Relaxed structures from a DFT study of a vacancy of O next to a vacancy of O in HfZrO4 (Pc); polar orthorhombic phase, Hf and Zr in alternate (001) planes, on the O site with 1 Hf and 2 Zr at a mean 2.11 Å and the O site with 2 Hf and 2 Zr at a mean 2.19 Å

They can include metastable forms, forms that only their symmetry keeps from distorting, and reference structures, such as a clean host or a free molecule. Many lattices were held, and may come from another functional. Learned potentials proposed many of the starting structures, and made any amorphous part.

A supercell with the defect (24 Hf, 94 O and 24 Zr atoms, charge +1, net moment 1 μB), relaxed in HSE06:
142
Lattice="-5.2731 -10.1022 5.0861 -5.25 5.0511 -10.1482 5.2808 -5.0511 -10.1641" pbc="T T T"
Zr -0.125 -1.198 -17.762
O -1.384 -4.87 -16.495
O -1.399 0.179 -16.474
O -0.712 -2.197 -15.946
Hf 0.204 -3.886 -15.254
Hf -2.427 -6.223 -15.227
Hf -2.426 -1.177 -15.204
O -3.81 -5.223 -13.961
O -1.177 -4.868 -13.973
O -1.156 0.165 -13.95
O -3.818 -0.068 -13.902
O -4.527 -2.826 -13.451
O -4.541 -7.912 -13.412
O -1.9 -7.237 -13.436
O 0.717 -2.876 -13.448
O -1.914 -2.17 -13.422
Zr -2.769 -8.913 -12.67
Zr -5.409 -6.227 -12.667
Zr -0.143 -6.233 -12.69
Zr -2.775 -3.862 -12.693
Zr 2.47 -3.848 -12.702
Zr -0.131 -1.204 -12.684
Zr -2.705 1.166 -12.596
O -4.033 -10.285 -11.399
O -1.397 -9.924 -11.411
O -4.036 -5.214 -11.406
O 1.238 -5.233 -11.417
O -1.404 -4.87 -11.413
O 3.87 -4.861 -11.427
O -1.459 0.114 -11.385
O -3.354 -7.899 -10.871
O -0.715 -7.252 -10.879
O -5.997 -7.249 -10.854
O 1.923 -2.85 -10.882
O -3.369 -2.818 -10.904
O -5.946 -2.161 -10.855
O -0.693 -2.228 -10.866
O -3.36 2.178 -10.865
Hf 0.191 -8.932 -10.156
Hf -2.446 -6.226 -10.15
Hf -5.101 1.185 -10.197
Hf -2.445 -11.281 -10.146
Hf -5.078 -8.93 -10.138
Hf 2.823 -6.232 -10.144
Hf -5.091 -3.869 -10.144
Hf 0.201 -3.894 -10.139
Hf -2.403 -1.246 -10.087
O -3.833 -0.179 -8.988
O -3.815 -10.281 -8.876
O -1.186 -9.92 -8.89
O -3.838 -5.234 -8.892
O 1.45 -5.234 -8.883
O -6.481 -4.875 -8.882
O -1.193 -4.882 -8.886
O 4.084 -4.874 -8.895
O -6.466 0.179 -8.886
O -1.171 0.163 -8.875
O 0.715 -7.925 -8.365
O 3.35 -7.235 -8.366
O -4.544 -2.871 -8.351
O -1.925 -12.272 -8.343
O -4.581 -7.921 -8.338
O -7.288 -7.214 -8.327
O -1.933 -7.234 -8.348
O 0.717 -2.883 -8.333
O -7.19 -2.191 -8.345
O -1.909 -2.197 -8.309
O -4.544 2.181 -8.342
Zr -0.15 -11.285 -7.608
Zr -2.788 -8.921 -7.601
Zr 2.488 -8.921 -7.617
Zr -0.154 -6.264 -7.621
Zr -5.436 -6.238 -7.605
Zr -8.055 -3.87 -7.592
Zr -2.803 -3.891 -7.602
Zr 2.494 -3.869 -7.605
Zr -5.425 -1.184 -7.628
Zr -0.122 -1.184 -7.592
Zr -2.791 1.179 -7.637
O -4.032 -0.191 -6.374
O -4.066 -10.273 -6.317
O 1.227 -10.278 -6.337
O -1.418 -9.924 -6.333
O 1.221 -5.26 -6.326
O -9.307 -5.226 -6.296
O -4.055 -5.242 -6.333
O -6.68 -4.88 -6.32
O -1.405 -4.873 -6.331
O -1.404 0.176 -6.334
O -0.715 -12.294 -5.786
O -3.356 -7.905 -5.78
O 1.92 -7.898 -5.806
O -6.019 -7.295 -5.826
O -0.726 -7.252 -5.805
O -8.611 -2.85 -5.787
O -3.34 -2.865 -5.792
O 1.885 -2.874 -5.763
O -5.978 -2.198 -5.804
O -0.696 -2.196 -5.777
O -3.348 2.19 -5.806
Hf 0.145 -3.929 -5.151
Hf -2.447 -11.279 -5.062
Hf 0.193 -8.917 -5.068
Hf -7.718 -6.225 -5.051
Hf -2.45 -6.245 -5.051
Hf -5.08 -3.866 -5.063
Hf -2.442 -1.179 -5.083
Hf 0.195 -13.954 -5.046
Hf -5.076 -8.921 -5.039
O -3.815 -10.28 -3.794
O -1.187 -9.917 -3.804
O -9.081 -5.224 -3.785
O -3.815 -5.22 -3.808
O -6.449 -4.88 -3.804
O -1.169 -4.852 -3.814
O -3.829 -0.191 -3.825
O -1.232 0.214 -3.81
O -1.93 -12.283 -3.259
O -4.552 -7.915 -3.267
O -7.178 -7.245 -3.278
O -1.928 -7.206 -3.25
O -4.53 -2.856 -3.273
O -1.826 -2.206 -3.298
Zr -2.771 -8.905 -2.523
Zr -5.417 -6.232 -2.518
Zr -0.117 -6.179 -2.524
Zr -2.78 -3.859 -2.532
Zr -0.205 -1.078 -2.503
O -4.036 -5.229 -1.256
O -1.399 -4.861 -1.256
O -4.038 -10.28 -1.239
O -1.411 -9.908 -1.248
O -0.73 -2.177 -0.751
O -3.353 -7.909 -0.703
O -5.988 -7.244 -0.711
O -3.352 -2.85 -0.727
Hf -2.478 -11.286 0.01
Hf -5.095 -8.916 0.009
Hf -2.452 -6.224 0.007
O -3.894 -10.332 1.293
O -3.84 -5.239 1.269
O -4.576 -7.94 1.819
